Relaxed surfaces of ZnHf4N2 (R-3m)

Miller indices refer to the conventional cell with roughly a = 3.2 Å, c = 36.0 Å. A slab's termination, or an adsorbate's site, needn't be the most stable one. Unless it was free, the lattice is the bulk crystal's, which may come from another functional.

A (10-17) slab (20 Hf, 10 N and 5 Zn atoms), relaxed in r2SCAN:
35
Lattice="3.2222 0 0 -1.6111 13.6643 0 0 0 25.2562" pbc="T T F"
Hf 1.611 1.56 7.629
Hf 1.611 9.391 7.637
N 0 3.048 7.674
Zn 0 7.008 7.7
N 0 10.865 7.658
Hf 1.611 4.573 8.009
Hf 1.611 12.397 8.008
Hf 0 2.838 10.009
Hf 0 10.664 10.002
N 1.611 4.438 10.165
Zn 1.611 8.29 10.157
N 1.611 12.217 10.209
Hf 1.611 0.142 10.377
Hf 0 5.963 10.381
Hf 1.611 4.208 12.42
Hf 1.611 12.025 12.43
N 0 5.79 12.611
Zn 0 9.675 12.628
N 0 13.56 12.645
Hf 0 1.478 12.836
Hf 1.611 7.325 12.826
Hf 0 5.544 14.879
Hf 0 13.387 14.875
N 1.611 7.133 15.047
N 0 1.248 15.091
Zn 1.611 11.06 15.099
Hf 1.611 2.848 15.247
Hf 0 8.686 15.254
Hf 0 1.113 17.247
Hf 1.611 6.953 17.249
N 1.611 2.638 17.582
Hf 0 4.126 17.627
N 0 8.486 17.598
Hf 1.611 9.959 17.619
Zn 0 12.342 17.556

A (0001) slab (4 Hf, 2 N and 1 Zn atoms), relaxed in r2SCAN with the first 2 atoms held:
7
Lattice="3.2222 0 0 -1.6111 2.7905 0 0 0 24.8324" pbc="T T F"
N 1.611 0.93 10.916
Hf 0 0 12.21
Zn 0 0 7.543
Hf 0 1.86 9.659
Hf 0 1.86 14.827
N 1.611 0.93 16.085
Hf 0 0 17.341

A (1 0 -1 10) slab (40 Hf, 20 N and 10 Zn atoms), relaxed in r2SCAN:
70
Lattice="3.2222 0 0 0 30.3868 0 0 0 26.0322" pbc="T T F"
Zn 0 0.072 7.674
N 0 26.645 8.077
N 0 11.025 8.177
Hf 1.611 12.609 8.189
Hf 1.611 25.158 8.231
Hf 1.611 28.199 8.206
Hf 1.611 9.562 8.413
N 1.611 20.791 8.767
Hf 0 19.334 8.976
Hf 0 22.37 8.95
Zn 1.611 1.481 9.258
N 1.611 5.266 9.355
Hf 0 6.84 9.351
Zn 1.611 16.906 9.416
Hf 0 3.781 9.62
Hf 0 14.468 10.132
N 1.611 12.907 10.302
Hf 0 26.721 10.424
N 1.611 28.317 10.394
Hf 0 29.871 10.424
Hf 0 11.32 10.481
Hf 1.611 20.93 11.108
Hf 1.611 24.082 11.134
N 0 22.497 11.194
Hf 1.611 8.747 11.379
N 0 7.165 11.545
Zn 0 18.6 11.62
Hf 1.611 5.617 11.661
Zn 0 3.463 12.318
Hf 1.611 16.315 12.261
N 0 14.772 12.363
Hf 1.611 13.189 12.512
Hf 1.611 1.189 12.594
Hf 1.611 28.395 12.642
N 0 30.012 12.632
Hf 0 22.546 13.438
N 1.611 24.11 13.4
Hf 0 25.728 13.39
Hf 0 10.547 13.52
N 1.611 8.964 13.669
Zn 1.611 20.273 13.714
Hf 0 7.42 13.771
Zn 1.611 5.135 14.412
Hf 0 18.119 14.371
N 1.611 16.571 14.487
Hf 0 14.989 14.653
N 1.611 1.238 14.838
Hf 0 2.805 14.924
Hf 0 30.04 14.898
Hf 1.611 12.416 15.551
Hf 1.611 24.252 15.608
N 0 25.805 15.638
Hf 1.611 27.402 15.608
N 0 10.828 15.73
Hf 1.611 9.267 15.9
Hf 1.611 19.955 16.412
Zn 0 6.829 16.616
Hf 1.611 16.896 16.681
N 0 18.47 16.677
Zn 0 22.254 16.774
Hf 1.611 1.365 17.082
Hf 1.611 4.402 17.056
N 0 2.944 17.265
Hf 0 14.174 17.619
Hf 0 11.126 17.843
Hf 0 25.924 17.826
Hf 0 28.964 17.801
N 1.611 12.71 17.855
N 1.611 27.478 17.956
Zn 1.611 23.664 18.359

A (1 0 -1 10) slab (20 Hf, 10 N and 5 Zn atoms), relaxed in r2SCAN with the first 13 atoms held:
35
Lattice="3.2222 0 0 0 15.1934 0 0 0 25.4325" pbc="T T F"
Hf 1.611 8.849 11.236
Hf 1.611 5.711 11.313
N 0 7.257 11.293
Zn 0 3.417 11.913
Hf 1.611 1.123 12.513
N 0 14.77 12.533
Hf 1.611 13.178 12.59
Hf 0 10.558 13.442
Hf 0 7.419 13.52
N 1.611 8.965 13.499
Zn 1.611 5.125 14.119
N 1.611 1.286 14.74
Hf 0 2.832 14.719
Zn 0 0.039 7.666
N 0 11.333 8.085
Hf 1.611 12.887 8.172
Hf 1.611 9.838 8.285
N 1.611 5.462 8.99
Hf 0 7.056 9.086
Hf 0 3.996 9.215
Zn 1.611 1.581 9.365
N 1.611 13.054 10.347
Hf 0 14.616 10.349
Hf 0 11.462 10.427
Hf 0 14.882 14.821
Hf 1.611 12.288 15.591
Hf 1.611 9.15 15.743
N 0 10.704 15.663
Zn 0 6.849 16.46
Hf 1.611 4.488 16.804
Hf 1.611 1.461 16.949
N 0 3.029 17.053
Hf 0 10.848 17.797
Hf 0 13.905 17.755
N 1.611 12.435 17.909

A (1 0 -1 25) slab (32 Hf, 16 N and 8 Zn atoms), relaxed in r2SCAN with the first 28 atoms held:
56
Lattice="3.2222 0 0 -1.6111 26.1742 0 0 0 28.6288" pbc="T T F"
N 0 10.557 12.013
Hf 0 2.162 12.051
Hf 0 23.043 12.163
Zn 0 18.736 12.393
Hf 0 14.43 12.623
Hf 1.611 9.137 12.736
N 1.611 0.741 12.774
Hf 1.611 4.641 13.332
N 1.611 13.037 13.293
Hf 1.611 25.522 13.444
Zn 1.611 21.216 13.674
Hf 1.611 16.909 13.904
Hf 0 11.616 14.016
N 0 3.221 14.055
Hf 0 7.12 14.612
N 0 15.516 14.574
Hf 1.611 1.827 14.725
Zn 0 23.695 14.955
Hf 0 19.388 15.185
N 1.611 5.7 15.335
Hf 1.611 14.095 15.297
Hf 1.611 9.6 15.893
N 1.611 17.995 15.855
Hf 0 4.307 16.006
Zn 0 0 16.236
Hf 1.611 21.868 16.465
N 0 8.179 16.616
Hf 0 16.575 16.578
Hf -0.002 4.533 7.653
N 1.609 3.056 8.219
Hf 1.61 6.973 8.783
Hf -0.002 1.793 8.978
N -0.001 5.599 9.514
Hf 0 9.475 10.051
Hf 1.61 4.194 10.248
N 1.611 8.096 10.752
Hf 0 25.809 10.854
Hf 1.611 11.955 11.331
Zn 1.611 16.543 11.289
Hf -0.001 6.683 11.443
N 1.611 24.313 11.399
Hf 0 12.044 17.194
N 0 20.606 17.233
Hf 1.611 6.743 17.288
Zn 1.611 2.554 17.49
Hf 1.611 19.104 17.771
N 1.611 10.623 17.899
Hf 1.61 14.534 18.387
Hf 0 9.242 18.578
Zn 0 4.943 18.761
N -0.001 13.124 19.121
Hf -0.002 16.928 19.656
Zn 1.611 7.134 19.903
Hf 1.611 11.749 19.864
N 1.609 15.672 20.413
Hf -0.001 14.193 20.982

A (01-18) slab (20 Hf, 10 N and 5 Zn atoms), relaxed in r2SCAN:
35
Lattice="3.2222 0 0 0 14.1312 0 0 0 26.5051" pbc="T T F"
N 0 3.144 7.67
Hf 1.611 9.645 8.198
Hf 0 1.283 8.448
Hf 1.611 3.902 8.668
Zn 1.611 6.792 8.687
Hf 0 12.235 8.702
N 0 10.179 9.587
N 1.611 1.95 9.806
Hf 0 8.162 10.488
Zn 0 5.32 10.746
Hf 1.611 13.962 10.756
Hf 1.611 10.778 11.006
Hf 0 2.517 11.287
N 1.611 8.707 11.946
N 0 0.503 12.236
Hf 1.611 6.648 12.824
Hf 0 12.516 13.112
Zn 1.611 3.845 13.253
Hf 0 9.305 13.393
Hf 1.611 1.041 13.681
N 0 7.187 14.269
N 1.611 13.113 14.559
Hf 0 5.172 15.218
Hf 1.611 11.043 15.499
Hf 1.611 7.858 15.75
Zn 0 2.37 15.76
Hf 0 13.659 16.017
N 1.611 5.74 16.699
N 0 11.641 16.918
Zn 1.611 0.897 17.818
Hf 1.611 3.788 17.837
Hf 0 9.586 17.803
Hf 0 6.407 18.057
Hf 1.611 12.176 18.307
N 0 4.546 18.835

A (1 0 -1 13) slab (24 Hf, 12 N and 6 Zn atoms), relaxed in r2SCAN:
42
Lattice="3.2222 0 0 -1.6111 17.0452 0 0 0 26.9839" pbc="T T F"
Hf 0 6.883 7.658
N 1.611 5.289 7.772
Hf 0 3.857 8.129
Zn 0 11.191 8.715
Hf 1.611 1.21 9.292
Hf 1.611 8.882 9.414
N 1.611 16.671 9.408
N 0 7.334 9.746
Hf 0 15.241 9.85
Hf 1.611 5.77 10.048
Zn 1.611 12.871 10.102
Hf 0 3.283 11.156
Hf 0 10.889 11.429
N 1.611 1.734 11.47
N 1.611 9.348 11.646
Hf 0 0.197 11.671
Hf 0 7.788 11.916
Zn 0 15.133 12.591
Hf 1.611 5.268 13.118
Hf 1.611 12.914 13.307
N 0 3.694 13.396
N 0 11.371 13.588
Hf 1.611 2.151 13.677
Hf 1.611 9.798 13.866
Zn 1.611 16.978 14.392
Hf 0 7.278 15.068
N 1.611 5.717 15.338
Hf 0 14.869 15.313
N 1.611 13.332 15.514
Hf 0 4.176 15.555
Hf 0 11.783 15.828
Zn 1.611 2.195 16.882
Hf 1.611 9.296 16.936
Hf 1.611 16.87 17.134
N 0 7.732 17.238
Hf 1.611 6.183 17.57
N 0 15.44 17.576
Hf 1.611 13.856 17.692
Zn 0 3.875 18.269
Hf 0 11.208 18.855
N 1.611 9.777 19.212
Hf 0 8.182 19.326

A (1 0 -1 22) slab (64 Hf, 32 N and 16 Zn atoms), relaxed in r2SCAN:
112
Lattice="3.2222 0 0 0 47.459 0 0 0 26.3077" pbc="T T F"
Hf 0 43.165 7.649
Zn 0 0.253 7.692
Hf 1.611 33.227 7.739
Hf 0 19.197 7.753
Hf 1.611 9.396 8.039
N 1.611 41.644 8.118
N 1.611 17.714 8.272
N 0 31.719 8.263
N 0 7.889 8.576
Zn 1.611 2.306 8.803
Zn 1.611 26.083 8.839
Hf 0 40.315 8.786
Hf 1.611 21.629 8.903
Hf 1.611 45.546 8.883
Hf 0 16.404 8.982
Hf 0 35.82 8.973
Hf 1.611 30.479 9.104
Hf 0 11.998 9.259
Hf 1.611 6.652 9.417
N 0 20.227 9.633
N 1.611 34.367 9.561
N 0 44.122 9.555
Zn 0 28.154 9.69
Zn 0 4.258 9.794
N 1.611 10.556 9.855
Hf 0 24.131 10.177
Hf 0 32.952 10.219
Hf 1.611 42.663 10.224
Hf 0 0.566 10.336
Hf 1.611 18.795 10.345
Hf 0 9.144 10.513
Hf 1.611 38.184 10.569
Hf 1.611 14.365 10.833
N 1.611 22.727 10.875
N 1.611 46.548 10.936
N 0 36.75 11.103
N 0 12.942 11.393
Hf 1.611 26.658 11.521
Hf 1.611 35.306 11.545
Hf 0 45.096 11.546
Hf 0 21.3 11.563
Hf 1.611 2.944 11.721
Zn 1.611 31.234 11.736
Hf 1.611 11.503 11.846
Hf 0 40.531 11.915
Zn 1.611 7.465 12.04
Hf 0 16.745 12.116
N 0 25.21 12.17
N 0 1.499 12.356
N 1.611 39.053 12.616
Hf 0 29.148 12.802
N 1.611 15.287 12.853
Hf 1.611 23.787 12.858
Hf 1.611 0.047 12.977
Zn 0 33.397 13.004
Hf 0 5.395 13.074
Hf 0 37.587 13.234
Zn 0 9.585 13.304
Hf 1.611 42.935 13.331
Hf 1.611 19.194 13.449
Hf 0 13.834 13.506
N 1.611 27.694 13.455
N 1.611 3.928 13.691
N 0 41.483 13.952
N 0 17.771 14.138
Hf 0 26.237 14.192
Zn 1.611 35.517 14.268
Hf 0 2.451 14.393
Hf 1.611 31.479 14.462
Zn 1.611 11.747 14.571
Hf 1.611 40.038 14.586
Hf 0 21.682 14.745
Hf 1.611 7.675 14.763
Hf 1.611 16.324 14.786
Hf 0 45.345 14.762
N 0 30.04 14.915
N 0 6.232 15.204
N 1.611 20.255 15.432
N 1.611 43.892 15.372
Hf 1.611 28.616 15.475
Hf 1.611 4.797 15.738
Hf 0 33.838 15.795
Hf 1.611 24.187 15.963
Hf 0 42.415 15.971
Hf 1.611 0.319 16.084
Hf 0 10.029 16.089
Hf 0 18.85 16.131
N 1.611 32.425 16.452
Zn 0 38.724 16.513
Zn 0 14.828 16.618
N 1.611 8.614 16.747
N 0 22.754 16.675
N 0 46.319 16.753
Hf 1.611 36.33 16.89
Hf 0 30.984 17.049
Hf 1.611 12.503 17.204
Hf 0 7.161 17.335
Hf 0 26.578 17.326
Hf 1.611 21.352 17.404
Hf 1.611 44.895 17.425
Hf 0 2.667 17.522
Zn 1.611 16.899 17.469
Zn 1.611 40.676 17.504
N 0 35.093 17.731
N 0 11.263 18.045
N 1.611 25.268 18.035
N 1.611 1.338 18.189
Hf 1.611 33.585 18.269
Hf 1.611 9.755 18.569
Hf 0 23.785 18.555
Zn 0 42.728 18.616
Hf 0 47.276 18.658

A (1 0 -1 16) slab (24 Hf, 12 N and 6 Zn atoms), relaxed in r2SCAN:
42
Lattice="3.2222 0 0 0 19.1263 0 0 0 25.0437" pbc="T T F"
Hf 0 5.913 7.628
N 1.611 4.36 7.941
Zn 0 10.377 8.075
Hf 0 17.964 8.349
Hf 0 2.975 8.47
N 1.611 16.383 8.455
Hf 0 14.944 8.879
Hf 1.611 8.153 9.075
Zn 1.611 12.483 9.293
N 0 6.666 9.627
Hf 1.611 0.823 10.104
Hf 1.611 5.152 10.145
N 0 18.444 10.492
Hf 0 10.469 10.747
Hf 1.611 16.934 10.735
N 1.611 8.954 11.198
Zn 0 14.79 11.554
Hf 0 2.973 11.703
Hf 0 7.429 11.702
N 1.611 1.451 12.224
Hf 1.611 12.689 12.42
Hf 0 19.049 12.623
N 0 11.161 12.819
Hf 1.611 5.183 13.342
Hf 1.611 9.639 13.341
Zn 1.611 16.949 13.49
N 0 3.658 13.846
Hf 1.611 2.143 14.297
Hf 0 14.805 14.309
N 1.611 13.294 14.552
Hf 0 7.46 14.899
Hf 0 11.789 14.94
N 1.611 5.946 15.417
Zn 0 0.129 15.751
Hf 0 4.459 15.969
Hf 1.611 16.794 16.165
Hf 1.611 9.637 16.574
N 0 15.355 16.589
Hf 1.611 13.774 16.695
Zn 1.611 2.235 16.968
N 0 8.252 17.102
Hf 1.611 6.699 17.416

A (1 0 -1 19) slab (28 Hf, 14 N and 7 Zn atoms), relaxed in r2SCAN with the first 21 atoms held:
49
Lattice="3.2222 0 0 -1.6111 21.3697 0 0 0 28.1259" pbc="T T F"
Hf 0 2.648 11.736
Hf 1.611 12.451 12.206
N 1.611 1.151 12.284
Zn 1.611 16.754 12.494
N 0 10.987 12.705
Hf 1.611 21.057 12.782
Hf 1.611 4.956 13.305
Hf 1.611 9.491 13.252
Hf 0 14.759 13.775
N 0 3.459 13.852
Zn 0 19.062 14.063
N 1.611 13.295 14.273
Hf 1.611 1.995 14.351
Hf 0 11.798 14.821
Hf 0 7.264 14.874
Hf 1.611 17.067 15.344
N 1.611 5.767 15.421
Zn 0 0 15.632
N 0 15.603 15.842
Hf 0 4.303 15.92
Hf 1.611 14.106 16.39
Hf 0 5.571 7.641
N 1.611 4.03 8.025
Zn 0 10.171 8.016
Hf 0 2.687 8.633
Hf 1.611 7.857 9.045
Zn 1.611 12.189 9.387
N 0 6.399 9.61
Hf 1.611 0.31 10.24
Hf 1.611 4.902 10.184
Hf 0 10.19 10.646
N 1.611 20.155 10.616
Zn 0 14.145 10.75
N 1.611 8.696 11.147
Hf 0 18.85 11.316
Hf 0 7.205 11.675
Hf 1.61 9.547 16.452
Hf 0 19.304 16.828
Zn 1.611 1.992 17.006
N -0.001 8.061 16.958
Hf 1.611 6.609 17.508
N 1.611 17.989 17.501
Hf -0.001 11.866 17.94
Hf 0 16.458 17.885
N 1.61 10.382 18.503
Hf -0.001 8.926 19.067
Hf 1.609 14.092 19.484
N -0.002 12.747 20.093
Hf 1.61 11.218 20.476

A (1 0 -1 22) slab (32 Hf, 16 N and 8 Zn atoms), relaxed in r2SCAN with the first 31 atoms held:
56
Lattice="3.2222 0 0 0 23.7295 0 0 0 29.1331" pbc="T T F"
Hf 1.611 12.197 11.738
Zn 1.611 16.51 11.741
Hf 1.611 20.823 11.744
Hf 0 2.384 11.917
N 0 10.77 12.332
N 1.611 0.927 12.563
Hf 1.611 9.312 12.978
Hf 0 14.604 13.151
Zn 0 18.916 13.154
Hf 0 23.229 13.157
Hf 1.611 4.791 13.33
N 1.611 13.176 13.745
N 0 3.334 13.975
Hf 0 11.719 14.39
Hf 1.611 1.906 14.57
Hf 1.611 17.01 14.564
Zn 1.611 21.323 14.567
Hf 0 7.198 14.743
N 0 15.583 15.158
N 1.611 5.74 15.388
Hf 1.611 14.125 15.803
Zn 0 0 15.979
Hf 0 4.313 15.982
Hf 0 19.417 15.976
Hf 1.611 9.604 16.156
N 1.611 17.989 16.571
N 0 8.147 16.801
Hf 0 16.532 17.216
Zn 1.611 2.407 17.392
Hf 1.611 6.719 17.395
Hf 1.611 21.823 17.389
Hf 0 4.992 7.653
N 1.611 3.49 8.141
Hf 0 2.186 8.833
Hf 1.611 7.365 8.92
N 0 5.956 9.57
Hf 1.611 4.513 10.227
Hf 0 9.796 10.312
Hf 1.611 23.649 10.587
N 1.611 8.377 10.944
N 0 22.13 11.044
Hf 0 6.929 11.564
Hf 0 11.992 17.576
N 0 20.517 18.092
N 1.611 10.542 18.2
Hf 1.611 18.996 18.546
Zn 0 4.938 18.823
Hf 0 9.084 18.806
Hf 1.611 14.392 18.913
N 0 12.938 19.582
Zn 1.611 7.177 20.173
Hf 1.611 11.52 20.24
Hf 0 16.713 20.308
N 1.611 15.412 21.005
Zn 0 9.29 21.431
Hf 0 13.9 21.492

A (1 0 -1 19) slab (28 Hf, 14 N and 7 Zn atoms), relaxed in r2SCAN:
49
Lattice="3.2222 0 0 -1.6111 21.3697 0 0 0 25.9281" pbc="T T F"
Hf 0 2.532 7.697
N 1.611 0.992 8.11
Hf 1.611 12.345 8.131
Zn 1.611 16.741 8.289
N 0 10.812 8.538
Hf 1.611 21.062 8.859
Hf 1.611 5.014 9.101
Hf 1.611 9.449 9.148
Zn 0 18.713 9.294
Hf 0 14.669 9.454
N 0 3.536 9.606
N 1.611 13.203 10.078
Hf 1.611 2.076 10.154
Hf 0 11.724 10.688
Hf 0 7.265 10.838
Hf 1.611 17.077 11
N 1.611 5.802 11.292
Zn 0 0.246 11.541
N 0 15.596 11.539
Hf 0 4.332 11.65
Hf 1.611 14.111 12.105
Hf 1.611 9.542 12.293
Hf 0 19.457 12.462
N 0 8.029 12.919
Zn 1.611 2.308 12.964
N 1.611 17.957 13.009
Hf 1.611 6.529 13.466
Hf 0 16.443 13.635
Hf 0 11.874 13.824
Hf 0 0.284 14.279
Zn 0 4.37 14.387
N 1.611 10.39 14.389
N 0 20.183 14.636
Hf 0 8.909 14.928
Hf 1.611 18.721 15.09
Hf 1.611 14.262 15.241
Hf 1.611 2.54 15.774
N 0 12.782 15.85
N 0 1.08 16.322
Hf 1.611 11.316 16.474
Zn 1.611 7.272 16.634
Hf 0 16.537 16.78
Hf 0 20.971 16.827
Hf 0 4.923 17.069
N 1.611 15.173 17.39
Zn 0 9.245 17.639
N 1.611 3.624 17.818
Hf 0 13.64 17.797
Hf 0 2.083 18.231

A (1 0 -1 13) slab (48 Hf, 24 N and 12 Zn atoms), relaxed in r2SCAN:
84
Lattice="3.2222 0 0 0 34.0905 0 0 0 26.8003" pbc="T T F"
Zn 0 0.091 7.658
N 0 22.879 8.103
Hf 1.611 24.464 8.093
Hf 0 7.167 8.467
Hf 0 14.63 8.509
Hf 1.611 21.446 8.493
N 0 30.43 8.537
Hf 1.611 31.979 8.458
N 1.611 5.58 8.561
N 1.611 13.065 8.657
Hf 1.611 28.956 8.857
Zn 1.611 1.762 9.05
Hf 0 4.132 8.988
Hf 0 11.626 9.035
Zn 0 19.092 9.225
Hf 0 26.411 10
Hf 1.611 16.721 10.216
N 1.611 24.843 10.199
Hf 1.611 9.191 10.328
Hf 0 23.281 10.407
Hf 0 33.954 10.429
N 0 7.652 10.572
N 0 15.172 10.567
N 1.611 32.39 10.609
Hf 1.611 6.138 10.811
Hf 1.611 13.608 10.929
Hf 0 30.812 10.859
Zn 1.611 21.025 11.23
Zn 0 4.058 11.742
Hf 1.611 28.344 11.957
Hf 0 18.801 12.098
Hf 0 11.206 12.163
N 0 26.779 12.234
Hf 1.611 1.824 12.342
Hf 1.611 25.233 12.346
N 1.611 17.273 12.403
N 1.611 9.647 12.527
N 0 0.272 12.608
Hf 0 8.092 12.743
Hf 0 15.706 12.726
Hf 1.611 32.764 12.83
Zn 0 23.033 13.197
Zn 1.611 5.891 13.603
Hf 0 30.25 13.971
Hf 1.611 13.217 14.075
Hf 1.611 20.831 14.057
N 1.611 28.651 14.192
N 0 19.276 14.273
N 0 11.65 14.397
Hf 0 3.69 14.455
Hf 0 27.099 14.459
N 1.611 2.145 14.566
Hf 1.611 17.718 14.637
Hf 1.611 10.123 14.702
Hf 0 0.58 14.844
Zn 1.611 24.865 15.059
Zn 0 7.899 15.571
Hf 0 15.315 15.872
Hf 1.611 32.202 15.941
Hf 0 22.786 15.99
N 1.611 13.752 16.233
N 1.611 21.271 16.229
N 0 30.624 16.191
Hf 1.611 5.642 16.393
Hf 1.611 29.06 16.371
Hf 0 19.732 16.472
N 0 4.08 16.601
Hf 0 12.202 16.585
Hf 1.611 2.512 16.8
Zn 1.611 9.831 17.575
Hf 1.611 17.298 17.766
Hf 1.611 24.791 17.812
Zn 0 27.162 17.751
Hf 0 34.057 17.943
N 0 15.859 18.144
N 0 23.344 18.24
Hf 0 7.477 18.307
Hf 1.611 14.293 18.292
Hf 1.611 21.756 18.333
Hf 0 31.034 18.342
N 1.611 32.584 18.263
Hf 0 4.459 18.707
N 1.611 6.045 18.697
Zn 1.611 28.833 19.142

A (0 1 -1 20) slab (28 Hf, 14 N and 7 Zn atoms), relaxed in r2SCAN:
49
Lattice="3.2222 0 0 0 22.1452 0 0 0 25.4647" pbc="T T F"
Hf 0 14.436 7.624
N 0 16.527 7.837
Hf 0 18.613 7.886
Zn 1.611 8.588 8.444
Hf 0 3.665 8.714
Hf 1.611 11.96 8.927
Hf 0 21.712 9.009
N 0 1.683 9.068
N 1.611 14.184 9.108
Hf 1.611 16.407 9.296
Zn 0 6.714 9.524
Hf 0 9.554 10.426
Hf 1.611 19.363 10.42
Hf 1.611 1.736 10.53
N 0 11.792 10.486
N 1.611 21.631 10.519
Hf 0 14.026 10.671
Zn 1.611 4.634 10.872
Hf 1.611 7.207 11.885
Hf 0 17.037 11.94
N 1.611 9.445 11.979
N 0 19.297 12.038
Hf 1.611 11.682 12.1
Hf 0 21.534 12.139
Zn 0 2.094 12.732
Hf 0 4.799 13.326
N 0 7.036 13.426
Hf 1.611 14.65 13.364
Hf 0 9.296 13.524
N 1.611 16.888 13.485
Hf 1.611 19.126 13.58
Zn 1.611 21.698 14.593
Hf 0 12.307 14.794
Hf 1.611 2.452 14.934
N 1.611 4.702 14.946
Hf 1.611 6.97 15.044
N 0 14.541 14.979
Hf 0 16.778 15.038
Zn 0 19.619 15.94
Hf 1.611 9.926 16.169
N 0 2.505 16.396
N 1.611 12.149 16.357
Hf 0 4.621 16.456
Hf 1.611 14.373 16.537
Hf 0 0.523 16.751
Zn 1.611 17.745 17.021
Hf 0 7.72 17.579
N 0 9.806 17.628
Hf 0 11.897 17.84
